Relaxed structures from a DFT study of the reaction Si (adatom) + Sb (top layer) → Si (top layer) + Sb (adatom) (incorporation of an adatom) on clean Si(001)-2×1, with its top layer of Sb

They can include metastable forms and reference structures, such as a clean host or a free molecule. Learned potentials proposed many of the starting structures, and made any amorphous part.

A slab (H32Sb16Si97), relaxed in r2SCAN+rVV10 with the first 64 atoms held:
145
Lattice="15.3748 0 0 0 15.3748 0 0 0 25" pbc="T T F"
H 1.922 0.789 6
H 5.766 0.789 6
H 9.609 0.789 6
H 13.453 0.789 6
H 1.922 3.055 6
H 5.766 3.055 6
H 9.609 3.055 6
H 13.453 3.055 6
H 1.922 4.633 6
H 5.766 4.633 6
H 9.609 4.633 6
H 13.453 4.633 6
H 1.922 6.899 6
H 5.766 6.899 6
H 9.609 6.899 6
H 13.453 6.899 6
H 1.922 8.476 6
H 5.766 8.476 6
H 9.609 8.476 6
H 13.453 8.476 6
H 1.922 10.742 6
H 5.766 10.742 6
H 9.609 10.742 6
H 13.453 10.742 6
H 1.922 12.32 6
H 5.766 12.32 6
H 9.609 12.32 6
H 13.453 12.32 6
H 1.922 14.586 6
H 5.766 14.586 6
H 9.609 14.586 6
H 13.453 14.586 6
Si 1.922 1.922 6.968
Si 5.766 1.922 6.968
Si 9.609 1.922 6.968
Si 13.453 1.922 6.968
Si 1.922 5.766 6.968
Si 5.766 5.766 6.968
Si 9.609 5.766 6.968
Si 13.453 5.766 6.968
Si 1.922 9.609 6.968
Si 5.766 9.609 6.968
Si 9.609 9.609 6.968
Si 13.453 9.609 6.968
Si 1.922 13.453 6.968
Si 5.766 13.453 6.968
Si 9.609 13.453 6.968
Si 13.453 13.453 6.968
Si 0 1.922 8.327
Si 3.844 1.922 8.327
Si 7.687 1.922 8.327
Si 11.531 1.922 8.327
Si 0 5.766 8.327
Si 3.844 5.766 8.327
Si 7.687 5.766 8.327
Si 11.531 5.766 8.327
Si 0 9.609 8.327
Si 3.844 9.609 8.327
Si 7.687 9.609 8.327
Si 11.531 9.609 8.327
Si 0 13.453 8.327
Si 3.844 13.453 8.327
Si 7.687 13.453 8.327
Si 11.531 13.453 8.327
Si 7.675 0.004 9.697
Si 11.545 0.003 9.696
Si 3.867 3.842 9.68
Si 7.655 3.843 9.685
Si 11.561 3.845 9.688
Si 15.349 3.843 9.681
Si 3.861 7.692 9.671
Si 7.676 7.683 9.692
Si 11.553 7.684 9.689
Si 15.354 7.692 9.674
Si 3.865 11.534 9.68
Si 7.655 11.533 9.682
Si 11.562 11.531 9.685
Si 15.339 11.529 9.688
Si 3.872 15.371 9.68
Si 15.358 15.368 9.672
Si 1.925 0.002 10.969
Si 9.609 0.037 11.029
Si 1.921 3.84 10.97
Si 9.605 3.834 10.975
Si 1.921 7.683 10.971
Si 9.617 7.65 11.016
Si 1.917 11.533 10.969
Si 9.606 11.555 10.965
Si 5.757 3.836 11.107
Si 13.461 3.838 11.11
Si 5.756 7.699 11.079
Si 13.464 7.697 11.09
Si 5.757 11.548 11.108
Si 13.448 11.525 11.13
Si 5.765 15.366 11.102
Si 13.468 15.352 11.081
Si 1.928 1.921 12.296
Si 1.92 5.761 12.293
Si 1.916 9.609 12.285
Si 9.629 9.62 12.281
Si 1.922 13.455 12.289
Si 9.61 13.463 12.317
Si 9.617 1.976 12.38
Si 9.63 5.71 12.367
Si 5.766 1.902 12.494
Si 13.478 1.882 12.465
Si 5.725 5.79 12.46
Si 13.472 5.79 12.474
Si 5.729 9.615 12.479
Si 13.452 9.593 12.525
Si 5.77 13.457 12.522
Si 13.453 13.455 12.514
Si 0.106 1.921 13.734
Si 3.748 1.925 13.738
Si 0.103 5.758 13.738
Si 3.734 5.757 13.74
Si 0.111 9.604 13.748
Si 3.722 9.609 13.745
Si 7.754 9.681 13.709
Si 0.109 13.457 13.742
Si 3.734 13.458 13.744
Si 11.512 1.928 13.753
Si 7.747 1.97 13.787
Si 7.693 5.716 13.753
Si 11.508 5.711 13.775
Si 11.421 9.592 13.775
Si 7.795 13.479 13.775
Si 11.431 13.484 13.762
Si 8.491 7.69 14.568
Sb 0.447 0.006 15.424
Sb 3.401 0.007 15.426
Sb 0.428 3.838 15.424
Sb 3.419 3.84 15.426
Sb 11.957 3.809 15.44
Sb 10.937 7.627 15.443
Sb 0.456 7.677 15.424
Sb 3.403 7.68 15.422
Sb 0.443 11.533 15.425
Sb 3.394 11.534 15.425
Sb 11.111 11.538 15.437
Sb 8.157 0.043 15.473
Sb 11.087 0.039 15.463
Sb 7.42 3.854 15.531
Sb 8.159 11.533 15.462
Sb 9.72 3.765 17.105

A slab (H32Sb16Si97), relaxed in r2SCAN+rVV10 with the first 64 atoms held:
145
Lattice="15.3748 0 0 0 15.3748 0 0 0 25" pbc="T T F"
H 1.922 0.789 6
H 5.766 0.789 6
H 9.609 0.789 6
H 13.453 0.789 6
H 1.922 3.055 6
H 5.766 3.055 6
H 9.609 3.055 6
H 13.453 3.055 6
H 1.922 4.633 6
H 5.766 4.633 6
H 9.609 4.633 6
H 13.453 4.633 6
H 1.922 6.899 6
H 5.766 6.899 6
H 9.609 6.899 6
H 13.453 6.899 6
H 1.922 8.476 6
H 5.766 8.476 6
H 9.609 8.476 6
H 13.453 8.476 6
H 1.922 10.742 6
H 5.766 10.742 6
H 9.609 10.742 6
H 13.453 10.742 6
H 1.922 12.32 6
H 5.766 12.32 6
H 9.609 12.32 6
H 13.453 12.32 6
H 1.922 14.586 6
H 5.766 14.586 6
H 9.609 14.586 6
H 13.453 14.586 6
Si 1.922 1.922 6.968
Si 5.766 1.922 6.968
Si 9.609 1.922 6.968
Si 13.453 1.922 6.968
Si 1.922 5.766 6.968
Si 5.766 5.766 6.968
Si 9.609 5.766 6.968
Si 13.453 5.766 6.968
Si 1.922 9.609 6.968
Si 5.766 9.609 6.968
Si 9.609 9.609 6.968
Si 13.453 9.609 6.968
Si 1.922 13.453 6.968
Si 5.766 13.453 6.968
Si 9.609 13.453 6.968
Si 13.453 13.453 6.968
Si 0 1.922 8.327
Si 3.844 1.922 8.327
Si 7.687 1.922 8.327
Si 11.531 1.922 8.327
Si 0 5.766 8.327
Si 3.844 5.766 8.327
Si 7.687 5.766 8.327
Si 11.531 5.766 8.327
Si 0 9.609 8.327
Si 3.844 9.609 8.327
Si 7.687 9.609 8.327
Si 11.531 9.609 8.327
Si 0 13.453 8.327
Si 3.844 13.453 8.327
Si 7.687 13.453 8.327
Si 11.531 13.453 8.327
Si 7.673 0.004 9.694
Si 11.544 0.004 9.695
Si 3.869 3.843 9.681
Si 7.655 3.843 9.683
Si 11.564 3.843 9.683
Si 15.348 3.844 9.682
Si 3.864 7.692 9.673
Si 7.674 7.684 9.692
Si 11.546 7.684 9.693
Si 15.354 7.692 9.674
Si 3.873 11.531 9.685
Si 7.658 11.532 9.685
Si 11.561 11.532 9.685
Si 15.344 11.531 9.686
Si 3.867 15.37 9.676
Si 15.355 15.37 9.673
Si 1.923 0.001 10.969
Si 9.607 0.035 11.026
Si 1.921 3.844 10.97
Si 9.609 3.836 10.962
Si 1.922 7.687 10.969
Si 9.609 7.656 11.022
Si 1.921 11.531 10.969
Si 9.61 11.54 10.97
Si 5.76 3.842 11.11
Si 13.457 3.845 11.113
Si 5.757 7.704 11.085
Si 13.462 7.705 11.087
Si 5.766 11.532 11.118
Si 13.451 11.529 11.122
Si 5.76 15.357 11.094
Si 13.463 15.356 11.086
Si 1.923 1.922 12.292
Si 9.609 5.701 12.349
Si 1.921 5.765 12.291
Si 1.921 9.609 12.288
Si 9.61 9.616 12.294
Si 1.922 13.453 12.289
Si 9.607 13.458 12.308
Si 9.608 1.981 12.366
Si 5.748 1.894 12.477
Si 13.475 1.889 12.47
Si 5.743 5.795 12.469
Si 13.47 5.799 12.476
Si 5.76 9.606 12.508
Si 13.454 9.603 12.517
Si 5.767 13.452 12.519
Si 13.455 13.455 12.514
Si 0.106 1.921 13.737
Si 3.739 1.922 13.737
Si 11.493 1.921 13.747
Si 0.104 5.767 13.737
Si 3.738 5.767 13.736
Si 7.727 5.777 13.747
Si 11.483 5.764 13.746
Si 0.111 9.606 13.744
Si 3.732 9.607 13.743
Si 0.111 13.455 13.744
Si 3.733 13.454 13.744
Si 7.729 1.938 13.76
Si 7.786 9.596 13.751
Si 11.422 9.601 13.752
Si 7.795 13.444 13.766
Si 11.426 13.461 13.755
Si 8.345 7.675 14.935
Sb 0.447 0.004 15.425
Sb 3.398 0.004 15.425
Sb 8.138 0.015 15.443
Sb 11.079 0.017 15.442
Sb 0.432 3.844 15.419
Sb 3.414 3.844 15.419
Sb 11.959 3.845 15.388
Sb 7.291 3.869 15.418
Sb 0.45 7.683 15.426
Sb 3.397 7.684 15.424
Sb 10.959 7.667 15.424
Sb 0.445 11.531 15.425
Sb 3.396 11.531 15.425
Sb 11.099 11.528 15.435
Sb 8.147 11.509 15.454
Sb 9.636 3.756 17.007

A slab (H32Sb16Si97), relaxed in r2SCAN+rVV10 with the first 64 atoms held:
145
Lattice="15.3748 0 0 0 15.3748 0 0 0 25" pbc="T T F"
H 1.922 0.789 6
H 5.766 0.789 6
H 9.609 0.789 6
H 13.453 0.789 6
H 1.922 3.055 6
H 5.766 3.055 6
H 9.609 3.055 6
H 13.453 3.055 6
H 1.922 4.633 6
H 5.766 4.633 6
H 9.609 4.633 6
H 13.453 4.633 6
H 1.922 6.899 6
H 5.766 6.899 6
H 9.609 6.899 6
H 13.453 6.899 6
H 1.922 8.476 6
H 5.766 8.476 6
H 9.609 8.476 6
H 13.453 8.476 6
H 1.922 10.742 6
H 5.766 10.742 6
H 9.609 10.742 6
H 13.453 10.742 6
H 1.922 12.32 6
H 5.766 12.32 6
H 9.609 12.32 6
H 13.453 12.32 6
H 1.922 14.586 6
H 5.766 14.586 6
H 9.609 14.586 6
H 13.453 14.586 6
Si 1.922 1.922 6.968
Si 5.766 1.922 6.968
Si 9.609 1.922 6.968
Si 13.453 1.922 6.968
Si 1.922 5.766 6.968
Si 5.766 5.766 6.968
Si 9.609 5.766 6.968
Si 13.453 5.766 6.968
Si 1.922 9.609 6.968
Si 5.766 9.609 6.968
Si 9.609 9.609 6.968
Si 13.453 9.609 6.968
Si 1.922 13.453 6.968
Si 5.766 13.453 6.968
Si 9.609 13.453 6.968
Si 13.453 13.453 6.968
Si 0 1.922 8.327
Si 3.844 1.922 8.327
Si 7.687 1.922 8.327
Si 11.531 1.922 8.327
Si 0 5.766 8.327
Si 3.844 5.766 8.327
Si 7.687 5.766 8.327
Si 11.531 5.766 8.327
Si 0 9.609 8.327
Si 3.844 9.609 8.327
Si 7.687 9.609 8.327
Si 11.531 9.609 8.327
Si 0 13.453 8.327
Si 3.844 13.453 8.327
Si 7.687 13.453 8.327
Si 11.531 13.453 8.327
Si 3.871 0 9.691
Si 7.655 0 9.689
Si 11.563 0 9.689
Si 15.353 0 9.688
Si 3.85 3.846 9.689
Si 7.66 3.837 9.67
Si 11.557 3.84 9.674
Si 15.361 3.848 9.694
Si 3.863 7.687 9.682
Si 7.658 7.687 9.679
Si 11.566 7.687 9.681
Si 15.351 7.687 9.686
Si 3.85 11.529 9.689
Si 7.661 11.537 9.67
Si 11.558 11.535 9.674
Si 15.362 11.526 9.694
Si 1.924 0 10.986
Si 9.608 0 10.972
Si 9.606 3.827 10.957
Si 1.921 3.88 11.026
Si 1.922 7.687 10.985
Si 9.611 7.688 10.961
Si 1.921 11.494 11.026
Si 9.606 11.548 10.957
Si 5.766 0 11.128
Si 13.46 0 11.119
Si 5.768 3.814 11.077
Si 13.446 3.827 11.093
Si 5.764 7.688 11.098
Si 13.455 7.687 11.112
Si 13.447 11.547 11.092
Si 5.768 11.561 11.077
Si 1.923 1.93 12.308
Si 9.609 1.92 12.296
Si 9.626 5.756 12.273
Si 9.626 9.619 12.274
Si 1.924 13.445 12.308
Si 9.61 13.454 12.296
Si 5.741 5.728 12.444
Si 1.923 5.818 12.374
Si 1.923 9.556 12.374
Si 5.741 9.648 12.443
Si 5.756 1.926 12.522
Si 13.468 1.922 12.515
Si 13.463 5.738 12.477
Si 13.464 9.636 12.477
Si 5.756 13.449 12.522
Si 13.468 13.452 12.514
Si 11.432 1.919 13.736
Si 7.749 5.712 13.692
Si 11.446 5.744 13.725
Si 11.447 9.628 13.726
Si 7.75 9.662 13.692
Si 7.795 13.437 13.75
Si 11.432 13.455 13.736
Si 0.114 1.947 13.768
Si 3.732 1.95 13.769
Si 7.794 1.936 13.75
Si 0.053 5.776 13.777
Si 3.798 5.779 13.776
Si 0.053 9.596 13.778
Si 3.799 9.599 13.776
Si 0.114 13.427 13.767
Si 3.733 13.427 13.77
Si 8.477 7.686 14.603
Sb 0.451 -0.001 15.432
Sb 3.4 0.001 15.434
Sb 8.14 -0.001 15.432
Sb 11.091 0 15.425
Sb 11.114 3.842 15.427
Sb 8.161 3.866 15.449
Sb 4.252 7.691 15.422
Sb 11.011 7.686 15.396
Sb 15.034 7.685 15.438
Sb 8.162 11.508 15.449
Sb 11.114 11.531 15.427
Sb 0.458 3.872 15.473
Sb 3.382 3.876 15.472
Sb 0.456 11.502 15.472
Sb 3.381 11.501 15.473
Sb 1.958 7.679 17.047

A slab (H32Sb16Si97, net moment 2 μB), relaxed in r2SCAN+rVV10 with the first 64 atoms held:
145
Lattice="15.3748 0 0 0 15.3748 0 0 0 25" pbc="T T F"
H 1.922 0.789 6
H 5.766 0.789 6
H 9.609 0.789 6
H 13.453 0.789 6
H 1.922 3.055 6
H 5.766 3.055 6
H 9.609 3.055 6
H 13.453 3.055 6
H 1.922 4.633 6
H 5.766 4.633 6
H 9.609 4.633 6
H 13.453 4.633 6
H 1.922 6.899 6
H 5.766 6.899 6
H 9.609 6.899 6
H 13.453 6.899 6
H 1.922 8.476 6
H 5.766 8.476 6
H 9.609 8.476 6
H 13.453 8.476 6
H 1.922 10.742 6
H 5.766 10.742 6
H 9.609 10.742 6
H 13.453 10.742 6
H 1.922 12.32 6
H 5.766 12.32 6
H 9.609 12.32 6
H 13.453 12.32 6
H 1.922 14.586 6
H 5.766 14.586 6
H 9.609 14.586 6
H 13.453 14.586 6
Si 1.922 1.922 6.968
Si 5.766 1.922 6.968
Si 9.609 1.922 6.968
Si 13.453 1.922 6.968
Si 1.922 5.766 6.968
Si 5.766 5.766 6.968
Si 9.609 5.766 6.968
Si 13.453 5.766 6.968
Si 1.922 9.609 6.968
Si 5.766 9.609 6.968
Si 9.609 9.609 6.968
Si 13.453 9.609 6.968
Si 1.922 13.453 6.968
Si 5.766 13.453 6.968
Si 9.609 13.453 6.968
Si 13.453 13.453 6.968
Si 0 1.922 8.327
Si 3.844 1.922 8.327
Si 7.687 1.922 8.327
Si 11.531 1.922 8.327
Si 0 5.766 8.327
Si 3.844 5.766 8.327
Si 7.687 5.766 8.327
Si 11.531 5.766 8.327
Si 0 9.609 8.327
Si 3.844 9.609 8.327
Si 7.687 9.609 8.327
Si 11.531 9.609 8.327
Si 0 13.453 8.327
Si 3.844 13.453 8.327
Si 7.687 13.453 8.327
Si 11.531 13.453 8.327
Si 3.874 0 9.689
Si 7.658 0 9.687
Si 11.558 0 9.688
Si 15.348 0 9.686
Si 3.858 3.847 9.691
Si 7.667 3.837 9.672
Si 11.555 3.838 9.672
Si 15.359 3.848 9.694
Si 3.873 7.687 9.683
Si 7.662 7.687 9.681
Si 11.554 7.687 9.683
Si 15.343 7.687 9.684
Si 3.859 11.528 9.691
Si 7.667 11.537 9.672
Si 11.555 11.537 9.672
Si 15.359 11.526 9.695
Si 1.923 0 10.977
Si 9.606 0 10.977
Si 9.612 3.835 10.96
Si 1.923 3.879 11.021
Si 1.921 7.687 10.968
Si 9.606 7.687 10.974
Si 1.923 11.496 11.021
Si 9.612 11.539 10.961
Si 5.768 0 11.125
Si 13.455 0 11.119
Si 5.774 3.823 11.084
Si 13.444 3.83 11.093
Si 5.769 7.687 11.105
Si 13.447 7.687 11.11
Si 13.444 11.545 11.093
Si 5.774 11.551 11.084
Si 1.923 1.928 12.303
Si 9.607 1.924 12.294
Si 9.606 5.752 12.281
Si 9.606 9.623 12.281
Si 1.923 13.447 12.303
Si 9.608 13.45 12.294
Si 1.923 5.824 12.361
Si 1.923 9.551 12.361
Si 5.77 1.927 12.518
Si 13.453 1.924 12.514
Si 5.78 5.733 12.462
Si 13.431 5.741 12.48
Si 5.78 9.642 12.463
Si 13.431 9.634 12.48
Si 5.77 13.447 12.519
Si 13.453 13.451 12.514
Si 11.422 1.925 13.745
Si 3.804 5.768 13.748
Si 7.781 5.771 13.728
Si 11.418 5.765 13.735
Si 3.804 9.605 13.749
Si 7.781 9.603 13.729
Si 11.418 9.609 13.735
Si 11.422 13.45 13.745
Si 0.108 1.93 13.754
Si 3.738 1.931 13.754
Si 7.799 1.942 13.756
Si 0.045 5.769 13.751
Si 0.045 9.607 13.751
Si 0.107 13.445 13.754
Si 3.738 13.443 13.754
Si 7.799 13.432 13.756
Si 8.319 7.687 14.917
Sb 0.448 0 15.433
Sb 3.4 0 15.433
Sb 8.135 0 15.427
Sb 11.086 0 15.426
Sb 0.451 3.86 15.44
Sb 3.393 3.862 15.439
Sb 8.144 3.875 15.444
Sb 11.096 3.851 15.427
Sb 4.293 7.687 15.389
Sb 10.952 7.687 15.405
Sb 14.974 7.688 15.403
Sb 0.451 11.515 15.439
Sb 3.392 11.513 15.439
Sb 8.144 11.5 15.444
Sb 11.096 11.523 15.427
Sb 1.951 7.684 16.99

A slab (H32Sb16Si97), relaxed in r2SCAN+rVV10 with the first 64 atoms held:
145
Lattice="15.3748 0 0 0 15.3748 0 0 0 25" pbc="T T F"
H 1.922 0.789 6
H 5.766 0.789 6
H 9.609 0.789 6
H 13.453 0.789 6
H 1.922 3.055 6
H 5.766 3.055 6
H 9.609 3.055 6
H 13.453 3.055 6
H 1.922 4.633 6
H 5.766 4.633 6
H 9.609 4.633 6
H 13.453 4.633 6
H 1.922 6.899 6
H 5.766 6.899 6
H 9.609 6.899 6
H 13.453 6.899 6
H 1.922 8.476 6
H 5.766 8.476 6
H 9.609 8.476 6
H 13.453 8.476 6
H 1.922 10.742 6
H 5.766 10.742 6
H 9.609 10.742 6
H 13.453 10.742 6
H 1.922 12.32 6
H 5.766 12.32 6
H 9.609 12.32 6
H 13.453 12.32 6
H 1.922 14.586 6
H 5.766 14.586 6
H 9.609 14.586 6
H 13.453 14.586 6
Si 1.922 1.922 6.968
Si 5.766 1.922 6.968
Si 9.609 1.922 6.968
Si 13.453 1.922 6.968
Si 1.922 5.766 6.968
Si 5.766 5.766 6.968
Si 9.609 5.766 6.968
Si 13.453 5.766 6.968
Si 1.922 9.609 6.968
Si 5.766 9.609 6.968
Si 9.609 9.609 6.968
Si 13.453 9.609 6.968
Si 1.922 13.453 6.968
Si 5.766 13.453 6.968
Si 9.609 13.453 6.968
Si 13.453 13.453 6.968
Si 0 1.922 8.327
Si 3.844 1.922 8.327
Si 7.687 1.922 8.327
Si 11.531 1.922 8.327
Si 0 5.766 8.327
Si 3.844 5.766 8.327
Si 7.687 5.766 8.327
Si 11.531 5.766 8.327
Si 0 9.609 8.327
Si 3.844 9.609 8.327
Si 7.687 9.609 8.327
Si 11.531 9.609 8.327
Si 0 13.453 8.327
Si 3.844 13.453 8.327
Si 7.687 13.453 8.327
Si 11.531 13.453 8.327
Si 0.01 0.004 9.69
Si 3.866 0.007 9.702
Si 7.683 0.004 9.699
Si 3.86 3.838 9.67
Si 7.669 3.838 9.672
Si 11.586 3.831 9.664
Si 15.348 3.844 9.687
Si 3.851 7.687 9.685
Si 7.679 7.689 9.677
Si 11.557 7.703 9.659
Si 15.363 7.694 9.676
Si 3.86 11.532 9.686
Si 7.65 11.53 9.69
Si 11.535 11.522 9.705
Si 15.323 11.529 9.696
Si 11.539 15.371 9.684
Si 9.64 3.787 10.927
Si 9.617 0.014 11.038
Si 1.94 0.075 11.047
Si 1.923 3.859 10.977
Si 1.91 7.677 11.01
Si 9.634 7.677 10.968
Si 9.579 11.496 11.01
Si 1.906 11.555 10.973
Si 13.459 15.324 11.049
Si 5.758 3.823 11.067
Si 13.455 3.85 11.118
Si 5.768 7.708 11.066
Si 13.45 7.735 11.054
Si 5.752 11.535 11.117
Si 13.424 11.513 11.148
Si 5.781 15.36 11.108
Si 9.721 5.699 12.203
Si 1.896 5.739 12.348
Si 1.882 9.629 12.295
Si 9.599 13.431 12.319
Si 1.918 13.484 12.303
Si 13.476 1.846 12.412
Si 1.965 2.03 12.415
Si 9.637 1.963 12.386
Si 5.763 5.767 12.391
Si 13.447 5.854 12.432
Si 9.533 9.558 12.352
Si 5.786 1.911 12.478
Si 5.73 9.608 12.502
Si 5.762 13.451 12.525
Si 13.445 13.451 12.519
Si 13.392 9.579 12.551
Si 7.834 5.713 13.505
Si 0.034 1.948 13.74
Si 0.013 5.777 13.742
Si 3.795 5.836 13.695
Si 11.494 5.755 13.748
Si 3.703 9.665 13.732
Si 7.753 1.936 13.794
Si 11.552 1.906 13.752
Si 3.865 2.046 13.83
Si 7.69 9.49 13.825
Si 11.338 9.516 13.812
Si 0.071 9.612 13.756
Si 7.784 13.409 13.774
Si 11.417 13.425 13.765
Si 0.103 13.481 13.753
Si 3.731 13.51 13.757
Si 8.017 7.451 14.995
Sb 8.395 3.957 15.304
Sb 0.458 0.043 15.429
Sb 3.409 0.07 15.447
Sb 11.996 3.838 15.42
Sb 14.997 3.857 15.414
Sb 0.449 7.686 15.429
Sb 3.396 7.729 15.397
Sb 0.426 11.549 15.429
Sb 3.377 11.577 15.433
Sb 8.134 15.358 15.448
Sb 11.086 15.368 15.437
Sb 3.983 4.08 15.513
Sb 10.743 7.56 15.475
Sb 8.109 11.461 15.465
Sb 11.063 11.486 15.453
Sb 6.456 5.698 16.549

A slab (H32Sb16Si97), relaxed in r2SCAN+rVV10 with the first 64 atoms held:
145
Lattice="15.3748 0 0 0 15.3748 0 0 0 25" pbc="T T F"
H 1.922 0.789 6
H 5.766 0.789 6
H 9.609 0.789 6
H 13.453 0.789 6
H 1.922 3.055 6
H 5.766 3.055 6
H 9.609 3.055 6
H 13.453 3.055 6
H 1.922 4.633 6
H 5.766 4.633 6
H 9.609 4.633 6
H 13.453 4.633 6
H 1.922 6.899 6
H 5.766 6.899 6
H 9.609 6.899 6
H 13.453 6.899 6
H 1.922 8.476 6
H 5.766 8.476 6
H 9.609 8.476 6
H 13.453 8.476 6
H 1.922 10.742 6
H 5.766 10.742 6
H 9.609 10.742 6
H 13.453 10.742 6
H 1.922 12.32 6
H 5.766 12.32 6
H 9.609 12.32 6
H 13.453 12.32 6
H 1.922 14.586 6
H 5.766 14.586 6
H 9.609 14.586 6
H 13.453 14.586 6
Si 1.922 1.922 6.968
Si 5.766 1.922 6.968
Si 9.609 1.922 6.968
Si 13.453 1.922 6.968
Si 1.922 5.766 6.968
Si 5.766 5.766 6.968
Si 9.609 5.766 6.968
Si 13.453 5.766 6.968
Si 1.922 9.609 6.968
Si 5.766 9.609 6.968
Si 9.609 9.609 6.968
Si 13.453 9.609 6.968
Si 1.922 13.453 6.968
Si 5.766 13.453 6.968
Si 9.609 13.453 6.968
Si 13.453 13.453 6.968
Si 0 1.922 8.327
Si 3.844 1.922 8.327
Si 7.687 1.922 8.327
Si 11.531 1.922 8.327
Si 0 5.766 8.327
Si 3.844 5.766 8.327
Si 7.687 5.766 8.327
Si 11.531 5.766 8.327
Si 0 9.609 8.327
Si 3.844 9.609 8.327
Si 7.687 9.609 8.327
Si 11.531 9.609 8.327
Si 0 13.453 8.327
Si 3.844 13.453 8.327
Si 7.687 13.453 8.327
Si 11.531 13.453 8.327
Si 3.875 0 9.686
Si 7.661 0 9.689
Si 11.552 0 9.691
Si 15.344 0 9.686
Si 3.873 3.844 9.684
Si 7.651 3.841 9.676
Si 11.563 3.842 9.678
Si 15.35 3.842 9.681
Si 3.874 7.687 9.685
Si 7.666 7.687 9.688
Si 11.556 7.687 9.687
Si 15.345 7.687 9.687
Si 3.873 11.531 9.683
Si 7.651 11.534 9.676
Si 11.563 11.533 9.678
Si 15.35 11.532 9.681
Si 9.606 3.827 10.944
Si 9.606 11.548 10.944
Si 1.922 0 10.968
Si 9.604 0 10.989
Si 1.923 3.843 10.969
Si 1.923 7.687 10.97
Si 9.614 7.687 10.987
Si 1.923 11.532 10.969
Si 5.769 0 11.121
Si 13.448 0 11.119
Si 5.764 3.843 11.116
Si 13.458 3.836 11.108
Si 5.77 7.687 11.115
Si 13.448 7.687 11.119
Si 5.764 11.532 11.116
Si 13.458 11.538 11.108
Si 1.921 1.921 12.29
Si 9.6 1.931 12.302
Si 9.594 5.733 12.274
Si 1.925 5.765 12.29
Si 1.926 9.61 12.29
Si 9.594 9.642 12.274
Si 9.6 13.444 12.303
Si 1.922 13.453 12.29
Si 5.771 1.925 12.519
Si 13.449 1.923 12.519
Si 5.775 5.765 12.512
Si 13.465 5.755 12.508
Si 5.775 9.61 12.512
Si 13.465 9.619 12.508
Si 5.771 13.45 12.519
Si 13.449 13.451 12.519
Si 0.109 1.922 13.744
Si 3.735 1.922 13.742
Si 11.421 5.662 13.714
Si 0.115 5.763 13.747
Si 3.741 5.765 13.741
Si 0.115 9.613 13.747
Si 3.741 9.61 13.741
Si 11.421 9.713 13.714
Si 0.109 13.453 13.744
Si 3.736 13.453 13.742
Si 11.418 1.935 13.754
Si 7.792 1.96 13.769
Si 7.801 5.765 13.764
Si 7.801 9.61 13.764
Si 7.792 13.416 13.768
Si 11.418 13.44 13.754
Si 8.332 7.687 14.974
Sb 11.107 7.687 15.261
Sb 0.447 0 15.427
Sb 3.397 0 15.426
Sb 8.13 0 15.422
Sb 11.081 0 15.423
Sb 0.451 3.842 15.43
Sb 3.4 3.844 15.425
Sb 0.45 7.688 15.428
Sb 3.4 7.687 15.423
Sb 0.451 11.533 15.43
Sb 3.4 11.531 15.426
Sb 11.075 3.833 15.481
Sb 8.142 3.879 15.49
Sb 8.141 11.496 15.49
Sb 11.075 11.541 15.482
Sb 9.177 7.686 17.306
